Relaxed structures from a DFT study of these cases:
- MoO2Cl2 adsorbed on a full inhibitor layer of butylphosphonic acid (bound by BuPO3H2 → PC4H10O3* + ½ H2; 5.4 per nm²) on bare Cu(111)
- the reaction [C4H10O3P]* + MoO2Cl2 → Cl* + [C4H10O3P]MoO2Cl* at a full inhibitor layer of butylphosphonic acid (bound by BuPO3H2 → PC4H10O3* + ½ H2; 5.4 per nm²) on bare Cu(111)
- the reaction MoO2Cl2 → MoO2Cl* + Cl* at a full inhibitor layer of butylphosphonic acid (bound by BuPO3H2 → PC4H10O3* + ½ H2; 5.4 per nm²) on bare Cu(111)
- MoO2Cl2 adsorbed on a full inhibitor layer of butylphosphonic acid (bound by BuPO3H2 → PC4H10O3* + ½ H2; 5.4 per nm²), less one molecule per cell, on bare Cu(111)
- the reaction [C4H10O3P]* + MoO2Cl2 → Cl* + [C4H10O3P]MoO2Cl* at a full inhibitor layer of butylphosphonic acid (bound by BuPO3H2 → PC4H10O3* + ½ H2; 5.4 per nm²), less one molecule per cell, on bare Cu(111)

They can include metastable forms and reference structures, such as a clean host or a free molecule. Learned potentials proposed many of the starting structures, and made any amorphous part.

A slab (C32Cu108H80O24P8), relaxed in r2SCAN+rVV10 with the first 54 atoms held:
252
Lattice="13.0813 0 0 -6.5407 11.3288 0 0 0 27.5" pbc="T T F"
Cu 2.907 0 6
Cu 7.267 0 6
Cu 11.628 0 6
Cu 0.727 1.259 6
Cu 5.087 1.259 6
Cu 9.448 1.259 6
Cu -1.454 2.518 6
Cu 2.907 2.518 6
Cu 7.267 2.518 6
Cu 0.727 3.776 6
Cu 5.087 3.776 6
Cu 9.448 3.776 6
Cu -1.454 5.035 6
Cu 2.907 5.035 6
Cu 7.267 5.035 6
Cu -3.634 6.294 6
Cu 0.727 6.294 6
Cu 5.087 6.294 6
Cu -1.454 7.553 6
Cu 2.907 7.553 6
Cu 7.267 7.553 6
Cu -3.634 8.811 6
Cu 0.727 8.811 6
Cu 5.087 8.811 6
Cu -5.814 10.07 6
Cu -1.453 10.07 6
Cu 2.907 10.07 6
Cu 1.454 0 8.055
Cu 5.814 0 8.055
Cu 10.174 0 8.055
Cu -0.727 1.259 8.055
Cu 3.634 1.259 8.055
Cu 7.994 1.259 8.055
Cu 1.454 2.518 8.055
Cu 5.814 2.518 8.055
Cu 10.174 2.518 8.055
Cu -0.727 3.776 8.055
Cu 3.634 3.776 8.055
Cu 7.994 3.776 8.055
Cu -2.907 5.035 8.055
Cu 1.454 5.035 8.055
Cu 5.814 5.035 8.055
Cu -0.727 6.294 8.055
Cu 3.634 6.294 8.055
Cu 7.994 6.294 8.055
Cu -2.907 7.553 8.055
Cu 1.454 7.553 8.055
Cu 5.814 7.553 8.055
Cu -5.087 8.811 8.055
Cu -0.727 8.811 8.055
Cu 3.634 8.811 8.055
Cu -2.907 10.07 8.055
Cu 1.454 10.07 8.055
Cu 5.814 10.07 8.055
Cu 2.194 1.237 10.086
Cu 10.905 1.249 10.103
Cu -0.023 2.5 10.061
Cu 4.339 2.483 10.099
Cu 8.699 2.514 10.099
Cu 2.146 3.758 10.095
Cu 6.525 3.755 10.073
Cu -0.021 5.029 10.129
Cu 4.335 5.025 10.084
Cu 8.711 5 10.096
Cu -2.168 6.281 10.111
Cu 2.161 6.275 10.079
Cu 6.53 6.274 10.127
Cu 0.005 7.545 10.14
Cu 4.364 7.535 10.097
Cu 8.702 7.544 10.099
Cu -2.177 8.793 10.071
Cu 2.164 8.813 10.133
Cu 6.531 8.773 10.121
Cu -4.353 10.054 10.098
Cu 0.009 10.056 10.147
Cu 4.343 10.053 10.149
Cu -2.174 11.325 10.142
Cu 2.162 11.302 10.096
Cu 6.513 11.281 10.072
Cu 6.52 1.253 10.151
Cu 10.892 3.779 10.156
Cu 0.72 1.197 11.992
Cu 9.431 1.246 12.029
Cu 5.05 3.75 12.032
Cu 2.843 2.515 12.119
Cu 11.616 2.483 12.144
Cu 0.671 3.722 12.095
Cu 2.871 5.001 12.107
Cu 7.271 5.015 12.094
Cu 5.028 6.209 12.139
Cu 9.445 6.239 12.06
Cu -1.456 7.531 12.135
Cu 2.911 7.524 12.055
Cu -3.644 8.744 12.094
Cu 5.083 8.764 12.141
Cu 7.274 10.032 12.097
Cu -1.437 10.053 12.095
Cu -3.672 11.321 12.142
Cu 7.229 0.015 12.17
Cu 7.236 2.523 12.152
Cu 9.482 3.727 12.202
Cu 0.744 6.239 12.153
Cu 7.316 7.497 12.195
Cu 0.727 8.771 12.236
Cu 2.892 10.062 12.197
Cu 5.095 11.317 12.156
Cu 5.039 1.289 12.265
Cu -1.486 5.1 12.26
O -2.305 8.958 13.701
O -0.385 3.036 13.835
O 7.012 4.04 13.817
O 2.714 3.013 14.012
O 1.696 6.099 14.034
O 11.695 0.438 14.075
O 7.447 0.548 14.064
O 5.243 8.591 14.122
O -3.657 11.063 14.074
O 4.97 6.084 14.182
O 0.546 8.359 14.189
O 2.824 10.245 14.214
O 4.948 1.844 14.307
O 9.345 3.214 14.25
O -1.289 5.328 14.32
O 7.275 7.184 14.266
H 6.268 9.451 14.467
H 0.553 1.972 14.682
P 5.791 7.261 14.696
P -2.75 10.038 14.715
H 2.986 8.932 14.77
O 6.99 10.157 14.759
H 5.156 0.359 14.918
H 9.501 1.845 14.949
P 8.142 3.955 14.852
P -0.651 4.108 14.933
H 8.101 6.144 14.882
P 1.477 7.376 14.875
P 3.856 2.689 14.975
H 1.353 4.836 14.995
H 4.648 4.786 14.958
P 1.961 11.257 14.967
P 12.714 0.103 15.122
O 2.883 7.992 15.163
O 0.693 1.225 15.327
O 8.62 5.368 15.316
O -1.492 10.765 15.307
O 9.415 1.052 15.566
O 4.424 4.026 15.58
O 0.754 4.333 15.612
H -4.212 8.485 15.722
H 7.082 2.181 15.958
H 10.677 2.944 16.06
C -3.506 9.223 16.115
H 0.565 9.766 16.146
H 2.782 0.967 16.159
C 7.424 3.162 16.294
C -1.465 3.389 16.355
C 3.217 1.916 16.461
H 6.511 3.742 16.458
H 0.053 6.358 16.503
C 0.938 6.985 16.547
C 5.713 7.49 16.479
C 1.203 10.593 16.454
H -0.785 2.578 16.629
H -1.941 7.809 16.578
H 6.341 8.375 16.642
H -4.097 9.992 16.623
H 4.842 10.238 16.637
H 4.681 7.786 16.681
C 5.438 11.152 16.728
H 7.053 0.055 16.768
H 2.378 2.553 16.765
H 2.625 5.622 16.766
H 11.268 0.631 16.906
H 0.63 7.932 16.994
C -2.501 8.605 17.082
H 7.139 6.012 17.167
H 5.025 1.097 17.306
H 2.77 9.392 17.333
H 9.13 2.481 17.425
H 5.453 5.546 17.386
C 2.074 6.353 17.368
C 6.149 6.39 17.441
H -1.772 9.369 17.377
H -2.587 4.842 17.501
C 4.189 1.733 17.616
C 8.231 3.078 17.585
C -1.637 4.305 17.57
H -0.858 5.067 17.6
H 2.796 7.137 17.616
C 2.125 10.231 17.616
H 7.154 10.233 17.678
H 2.787 11.073 17.842
H 0.503 0.637 17.916
H 4.617 2.697 17.905
H 8.556 4.079 17.888
C 6.446 11.048 17.87
H -3.75 7.158 18.079
C -3.177 8.058 18.335
H 7.001 1.501 18.357
H 0.956 4.843 18.401
H 3.069 0.131 18.509
H 0.606 9.089 18.643
C 7.416 2.449 18.71
C 1.618 5.675 18.653
H -3.905 8.794 18.698
C 3.491 1.097 18.814
H 10.797 2.662 18.795
H -0.573 3.003 18.896
H 6.555 3.087 18.928
C -1.561 3.481 18.854
H 3.394 4.457 18.859
C 6.197 6.936 18.867
H 6.884 7.79 18.891
C 1.341 9.867 18.875
H 2.635 1.723 19.098
H -1.403 7.068 19.082
H 5.21 7.335 19.132
H 5.179 9.885 19.154
H 0.762 10.74 19.196
C 5.765 10.809 19.211
H 1.031 6.378 19.258
H 11.586 0.287 19.396
C -2.17 7.761 19.436
C 2.796 5.148 19.462
H 7.614 5.494 19.644
H 2.821 8.524 19.715
H -1.667 8.68 19.75
H 5.253 0.261 19.76
H 9.041 1.517 19.804
H 3.454 5.96 19.781
H 5.926 5.068 19.936
C 6.631 5.903 19.895
C 4.403 0.9 20.016
C 8.209 2.204 19.984
C 2.235 9.398 20.014
C -1.794 4.283 20.123
H -2.756 4.801 20.088
H -5.605 9.918 20.202
H -1.019 5.041 20.259
H -2.64 7.318 20.316
H 2.938 10.18 20.31
H 4.803 1.854 20.369
H 8.627 3.133 20.38
H 2.467 4.615 20.357
C 6.757 10.727 20.362
H 0.784 0.327 20.455
H 3.873 0.43 20.848
H 7.581 1.763 20.761
H 6.694 6.334 20.896
H 1.652 9.121 20.894
H -1.794 3.639 21.005
H 6.256 10.542 21.314

A slab (C32Cl2Cu108H80MoO26P8), relaxed in r2SCAN+rVV10 with the first 54 atoms held:
257
Lattice="13.0813 0 0 -6.5407 11.3288 0 0 0 32.5" pbc="T T F"
Cu 2.907 0 6
Cu 7.267 0 6
Cu 11.628 0 6
Cu 0.727 1.259 6
Cu 5.087 1.259 6
Cu 9.448 1.259 6
Cu -1.454 2.518 6
Cu 2.907 2.518 6
Cu 7.267 2.518 6
Cu 0.727 3.776 6
Cu 5.087 3.776 6
Cu 9.448 3.776 6
Cu -1.454 5.035 6
Cu 2.907 5.035 6
Cu 7.267 5.035 6
Cu -3.634 6.294 6
Cu 0.727 6.294 6
Cu 5.087 6.294 6
Cu -1.454 7.553 6
Cu 2.907 7.553 6
Cu 7.267 7.553 6
Cu -3.634 8.811 6
Cu 0.727 8.811 6
Cu 5.087 8.811 6
Cu -5.814 10.07 6
Cu -1.453 10.07 6
Cu 2.907 10.07 6
Cu 1.454 0 8.056
Cu 5.814 0 8.056
Cu 10.174 0 8.056
Cu -0.727 1.259 8.056
Cu 3.634 1.259 8.056
Cu 7.994 1.259 8.056
Cu 1.454 2.518 8.056
Cu 5.814 2.518 8.056
Cu 10.174 2.518 8.056
Cu -0.727 3.776 8.056
Cu 3.634 3.776 8.056
Cu 7.994 3.776 8.056
Cu -2.907 5.035 8.056
Cu 1.454 5.035 8.056
Cu 5.814 5.035 8.056
Cu -0.727 6.294 8.056
Cu 3.634 6.294 8.056
Cu 7.994 6.294 8.056
Cu -2.907 7.553 8.056
Cu 1.454 7.553 8.056
Cu 5.814 7.553 8.056
Cu -5.087 8.811 8.056
Cu -0.727 8.811 8.056
Cu 3.634 8.811 8.056
Cu -2.907 10.07 8.056
Cu 1.454 10.07 8.056
Cu 5.814 10.07 8.056
Cu 2.17 1.248 10.108
Cu 6.521 1.246 10.089
Cu 10.885 1.244 10.075
Cu -0.016 2.507 10.082
Cu 4.331 2.523 10.112
Cu 8.7 2.534 10.09
Cu 2.169 3.755 10.097
Cu 6.505 3.763 10.128
Cu 10.874 3.758 10.114
Cu 0.013 5.033 10.117
Cu 8.723 5.026 10.135
Cu -2.176 6.28 10.083
Cu 2.176 6.274 10.134
Cu 6.53 6.267 10.1
Cu 0.01 7.523 10.134
Cu 4.365 7.536 10.121
Cu 8.732 7.529 10.079
Cu -2.161 8.798 10.108
Cu 2.171 8.797 10.125
Cu 6.533 8.804 10.112
Cu -4.36 10.046 10.13
Cu 4.337 10.04 10.099
Cu -0.003 10.052 10.13
Cu -2.191 11.294 10.083
Cu 2.16 11.302 10.084
Cu 6.539 11.285 10.077
Cu 4.356 5.022 10.156
Cu 9.437 1.28 12.031
Cu 5.025 11.275 12.034
Cu 0.668 1.237 12.06
Cu 5.049 1.256 12.053
Cu 7.241 2.509 12.103
Cu 11.606 2.517 12.134
Cu 0.669 3.732 12.132
Cu -1.44 4.99 12.095
Cu 2.883 5.002 12.134
Cu 7.287 5.016 12.114
Cu -3.607 6.26 12.141
Cu -1.41 7.498 12.122
Cu 2.92 7.519 12.134
Cu 7.308 7.523 12.059
Cu -3.611 8.77 12.122
Cu 0.725 8.787 12.148
Cu 5.102 8.805 12.133
Cu 2.884 10.066 12.146
Cu -3.679 11.291 12.116
Cu 0.675 11.319 12.118
Cu 2.824 2.487 12.162
Cu 5.068 3.727 12.246
Cu 9.489 3.757 12.241
Cu 0.731 6.214 12.238
Cu 5.092 6.269 12.17
Cu -5.766 10.018 12.191
Cu -1.464 10.05 12.157
O 12.309 0.682 13.658
O 7.937 1.06 13.739
O 3.474 0.877 13.79
O 2.334 3.736 13.818
O 7.191 4.681 14.008
Cl -2.664 7.397 14.057
O 0.514 8.704 14.086
O 5.208 9.008 14.118
O -1.356 10.382 14.086
O 5.294 6.469 14.165
O 2.947 10.439 14.164
O 4.781 3.455 14.298
O 0.934 6.209 14.302
O -5.449 10.398 14.33
O 9.498 3.728 14.369
H 2.984 8.857 14.503
O 2.814 7.868 14.557
O 7.316 7.802 14.741
H 7.629 8.755 14.72
P 0.168 0.195 14.771
P 4.418 0.153 14.772
P 8.838 0.344 14.766
P 1.256 7.61 14.81
P 5.712 7.773 14.815
H 5.229 2.156 14.898
H 9.889 2.291 14.877
P 3.43 3.862 14.896
H 4.19 5.858 14.887
P 8.255 4.324 14.999
O 1 1.475 15.142
H 0.367 2.265 15.094
O -0.908 3.265 15.115
O 9.93 1.355 15.249
O 5.387 1.253 15.343
O 3.498 5.329 15.418
H 8.151 6.489 15.371
H 0.697 5.298 15.563
H 7.133 2.456 15.847
O 8.59 5.701 15.794
H -3.377 9.853 15.92
H 0.677 10.453 15.917
H 5.02 10.435 16.014
H 2.905 1.949 16.201
C -2.96 10.816 16.212
C 1.405 11.202 16.239
C 7.542 3.352 16.309
C 5.788 11.166 16.258
H 2.732 0.133 16.44
C 3.018 3.004 16.405
P -0.877 4.074 16.369
H 11.798 0.767 16.465
O 0.454 4.894 16.462
H 4.193 7.316 16.483
C 5.198 7.735 16.534
H 7.36 0.727 16.574
H 2.02 3.381 16.64
H 6.672 3.947 16.61
O -2.067 5.063 16.556
H -0.064 7.228 16.642
C 0.898 7.726 16.562
O -3.986 7.947 16.837
H 0.686 8.774 16.757
H 5.073 8.769 16.855
H 2.817 9.788 17.08
H 6.266 5.976 17.245
H 7.196 9.827 17.236
H 9.017 2.146 17.311
H 2.282 6.222 17.301
Mo -3.002 6.652 17.313
H -1.31 9.893 17.256
C -2.057 10.67 17.442
C 2.315 10.717 17.37
C 6.661 10.763 17.443
H 9.654 0.118 17.539
H 4.873 2.707 17.473
C 8.415 3.03 17.521
H 0.9 0.19 17.596
H 5.033 0.275 17.61
C 3.931 3.248 17.603
C 6.009 6.983 17.591
C 1.844 7.166 17.63
H -0.055 2.301 17.661
H 9.126 3.833 17.713
H 4.178 4.311 17.69
H 11.283 2.471 17.825
C -0.856 3.03 17.832
H 6.954 7.499 17.777
H 2.674 7.86 17.78
O -1.655 7.435 17.952
H -3.407 9.407 18.548
H 0.744 9.785 18.51
H 6.851 2.013 18.586
H 5.033 9.919 18.565
H 2.929 1.735 18.746
H 4.307 6.264 18.662
C -2.838 10.325 18.706
C 1.54 10.516 18.668
C 5.849 10.629 18.725
C 7.58 2.811 18.773
H 0.27 6.29 18.77
H 7.566 0.119 18.916
H 11.903 0.259 18.939
C 3.234 2.778 18.878
C 5.176 6.894 18.868
H -3.582 11.107 18.888
H 2.305 3.348 18.995
H 6.986 3.711 18.964
C 1.116 6.95 18.956
H 4.769 7.888 19.087
C -0.649 3.723 19.174
H 0.29 4.282 19.15
Cl 9.108 5.935 19.24
H -1.443 4.457 19.349
H 0.675 7.891 19.297
H 2.926 9.15 19.626
H 7.21 9.258 19.704
H 9.057 1.606 19.801
H 2.428 5.416 19.764
H -1.252 9.342 19.801
C 2.407 10.086 19.841
H 6.312 5.389 19.95
C -1.945 10.177 19.929
C 6.684 10.192 19.918
C 8.428 2.479 19.991
H 0.174 1.99 20.137
H 4.989 2.306 20.059
C 4.083 2.911 20.132
C 1.98 6.368 20.064
C 5.894 6.384 20.106
H 3.168 10.835 20.071
H -1.354 11.082 20.101
H 9.089 3.312 20.241
H -5.64 10.94 20.165
C -0.608 2.733 20.332
H 4.391 3.948 20.291
H 2.796 7.037 20.345
H 11.528 2.182 20.373
H 6.715 7.043 20.391
H 1.806 9.931 20.739
H -2.533 9.986 20.83
H 6.066 10.036 20.805
H 7.814 2.262 20.867
H 3.536 2.586 21.02
H 1.383 6.185 20.96
H 5.202 6.325 20.95
C -0.346 3.416 21.667
H 0.622 3.922 21.66
H -1.112 4.167 21.878
H -0.344 2.7 22.491

A slab (C32Cl2Cu108H80MoO26P8), relaxed in r2SCAN+rVV10 with the first 54 atoms held:
257
Lattice="13.0813 0 0 -6.5407 11.3288 0 0 0 32.5" pbc="T T F"
Cu 2.907 0 6
Cu 7.267 0 6
Cu 11.628 0 6
Cu 0.727 1.259 6
Cu 5.087 1.259 6
Cu 9.448 1.259 6
Cu -1.454 2.518 6
Cu 2.907 2.518 6
Cu 7.267 2.518 6
Cu 0.727 3.776 6
Cu 5.087 3.776 6
Cu 9.448 3.776 6
Cu -1.454 5.035 6
Cu 2.907 5.035 6
Cu 7.267 5.035 6
Cu -3.634 6.294 6
Cu 0.727 6.294 6
Cu 5.087 6.294 6
Cu -1.454 7.553 6
Cu 2.907 7.553 6
Cu 7.267 7.553 6
Cu -3.634 8.811 6
Cu 0.727 8.811 6
Cu 5.087 8.811 6
Cu -5.814 10.07 6
Cu -1.453 10.07 6
Cu 2.907 10.07 6
Cu 1.454 0 8.056
Cu 5.814 0 8.056
Cu 10.174 0 8.056
Cu -0.727 1.259 8.056
Cu 3.634 1.259 8.056
Cu 7.994 1.259 8.056
Cu 1.454 2.518 8.056
Cu 5.814 2.518 8.056
Cu 10.174 2.518 8.056
Cu -0.727 3.776 8.056
Cu 3.634 3.776 8.056
Cu 7.994 3.776 8.056
Cu -2.907 5.035 8.056
Cu 1.454 5.035 8.056
Cu 5.814 5.035 8.056
Cu -0.727 6.294 8.056
Cu 3.634 6.294 8.056
Cu 7.994 6.294 8.056
Cu -2.907 7.553 8.056
Cu 1.454 7.553 8.056
Cu 5.814 7.553 8.056
Cu -5.087 8.811 8.056
Cu -0.727 8.811 8.056
Cu 3.634 8.811 8.056
Cu -2.907 10.07 8.056
Cu 1.454 10.07 8.056
Cu 5.814 10.07 8.056
Cu 2.171 1.231 10.067
Cu 6.543 1.253 10.055
Cu 10.92 1.257 10.115
Cu -0.013 2.518 10.13
Cu 4.349 2.525 10.072
Cu 8.708 2.518 10.1
Cu 2.169 3.782 10.077
Cu 0.002 5.013 10.111
Cu 4.367 5.021 10.148
Cu -2.188 6.279 10.097
Cu 2.165 6.284 10.076
Cu 6.544 6.263 10.142
Cu -0.031 7.542 10.095
Cu 4.38 7.534 10.096
Cu 8.712 7.526 10.093
Cu -2.178 8.798 10.135
Cu 2.162 8.819 10.095
Cu 6.525 8.798 10.11
Cu -4.368 10.044 10.129
Cu -0.018 10.057 10.125
Cu 4.331 10.056 10.124
Cu -2.19 11.289 10.089
Cu 2.176 11.309 10.086
Cu 6.525 11.297 10.06
Cu 10.878 3.73 10.155
Cu 6.523 3.77 10.168
Cu 8.72 5.009 10.154
Cu 0.715 1.212 12.032
Cu 9.481 1.244 12.046
Cu 5.08 1.258 11.999
Cu 2.892 2.483 12.01
Cu 2.9 7.548 12.031
Cu 7.231 0.001 12.065
Cu 7.269 2.481 12.129
Cu -1.437 4.98 12.089
Cu 2.881 5.099 12.104
Cu 9.45 6.226 12.135
Cu 0.711 6.265 12.107
Cu 7.266 7.561 12.115
Cu -3.658 8.815 12.138
Cu 0.736 8.792 12.116
Cu 5.052 8.809 12.129
Cu 7.27 10.038 12.13
Cu -3.621 11.309 12.124
Cu 5.032 11.319 12.104
Cu 5.073 3.721 12.247
Cu 9.476 3.709 12.248
Cu 0.731 3.781 12.192
Cu 7.265 4.996 12.219
Cu 5.088 6.274 12.189
Cu -1.465 7.5 12.168
Cu -1.438 10.066 12.215
Cu 2.864 10.051 12.206
Cu -1.411 2.512 12.352
O 12.935 0.008 13.617
O 2.062 3.066 13.737
O 0.073 7.649 13.728
O 7.454 0.848 13.859
Cl -3.055 7.536 13.969
O 3.127 0.282 14.07
O 5.001 8.989 14.086
O 7.57 5.243 14.182
O 2.362 10.091 14.21
O -1.313 10.216 14.216
O 4.557 3.339 14.266
O 9.328 3.46 14.284
O 5.01 6.451 14.263
O 2.954 5.252 14.398
O -0.918 2.233 14.468
H 3.841 5.817 14.484
P 3.116 3.719 14.649
H 7.405 6.754 14.565
O 7.105 7.721 14.583
H 9.543 2.012 14.734
P 8.431 0.104 14.772
H 1.946 0.819 14.781
P 5.534 7.782 14.816
P -0.259 0.917 14.875
H 4.944 2.002 14.871
H 2.146 8.663 14.895
P -2.212 11.189 14.948
O 9.682 1.028 14.953
P 8.435 4.39 15.115
P 0.527 7.206 15.118
O 0.491 5.674 15.179
O 1.99 7.755 15.308
O 1.186 1.066 15.411
O 5.099 1.151 15.399
H 6.974 2.607 15.655
H -1.657 2.926 15.797
H 4.895 10.633 15.889
O 9.296 5.331 15.996
H 0.22 5.17 16.08
C 7.334 3.476 16.211
C 12.01 0.142 16.285
H 3.006 2.159 16.339
H 1.615 3.206 16.327
C 2.704 3.208 16.311
H 6.471 4.141 16.316
H 0.504 10.293 16.271
H -0.767 8.789 16.364
H -3.038 9.489 16.374
C 1.181 11.141 16.392
H -1.338 7.146 16.531
C -0.436 7.762 16.515
C -2.876 10.559 16.487
H 7.083 0.667 16.62
C 5.188 7.97 16.569
H 4.594 8.882 16.64
H -3.872 11.007 16.563
H 11.284 0.861 16.654
O 10.96 3.093 16.67
H 3.516 6.642 16.652
H 6.141 8.148 17.072
H 7.063 10.238 17.121
O -0.048 4.467 17.228
H 5.032 5.926 17.194
C 4.424 6.828 17.227
O -3.673 7.81 17.341
H 2.728 9.967 17.363
C 6.414 11.068 17.423
H 9.461 0.368 17.542
H 4.297 4.024 17.54
C 2.173 10.898 17.53
H 0.549 0.573 17.64
H 8.405 2.148 17.555
C 7.863 3.095 17.597
C 3.213 3.898 17.563
H 2.764 4.889 17.64
O 7.348 6.08 17.64
H 4.719 0.619 17.748
P -1.396 4.013 17.713
Mo 9.035 6.222 17.758
H 0.87 6.594 17.791
C 0.391 7.578 17.801
H 1.206 8.306 17.804
H -1.156 10.337 17.798
C -2.098 10.889 17.761
H 8.626 3.801 17.942
O -2.336 5.171 18.083
H 6.062 2.236 18.413
H 5.039 9.831 18.541
C 6.762 3.047 18.65
H 6.19 3.977 18.579
H 3.29 2.079 18.7
C 4.043 7.15 18.672
H 3.561 8.135 18.696
C 5.659 10.717 18.698
H 1.742 2.899 18.759
C 2.825 3.068 18.785
H 11.5 0.199 18.924
H 0.785 9.999 18.907
C 1.46 10.856 18.879
H -3.862 11.13 18.947
H 7.355 0.406 18.958
H -0.552 2.205 18.977
H 3.273 6.446 18.999
C -2.905 10.603 19.022
H -1.2 6.918 19.079
C -0.427 7.688 19.082
H -0.956 8.645 19.111
H -3.15 9.538 19.074
C -1.213 3.047 19.207
H 6.014 7.776 19.372
H 10.886 2.631 19.462
H 5.629 6.104 19.716
C 5.202 7.108 19.658
H 7.296 9.694 19.699
C 6.579 10.496 19.89
H 0.265 4.373 20.032
H 3.048 9.925 20.041
H 0.611 0.072 20.112
H 9.585 0.355 20.113
C 7.303 2.907 20.066
C 3.22 3.707 20.107
H 4.294 3.909 20.144
Cl 9.05 6.39 20.098
C 2.398 10.803 20.076
H 7.955 2.039 20.169
H 4.604 0.78 20.252
H 7.881 3.793 20.341
H 2.705 4.66 20.257
H 0.949 6.563 20.32
C 0.439 7.529 20.324
C -2.178 11.041 20.286
C -0.655 3.878 20.361
H 1.209 8.302 20.383
H -1.237 10.5 20.414
H -1.365 4.675 20.609
H 4.875 7.393 20.661
H 6.495 2.799 20.793
H 6.013 10.23 20.785
H 2.972 3.061 20.952
H 1.836 10.765 21.011
H -0.162 7.582 21.234
H -2.784 10.863 21.176
H 0.372 2.266 21.34
C -0.358 3.042 21.599
H -1.268 2.515 21.907
H 1.087 4.407 22.461
C 0.169 3.888 22.749
H -0.56 4.647 23.04
H 0.39 3.28 23.627
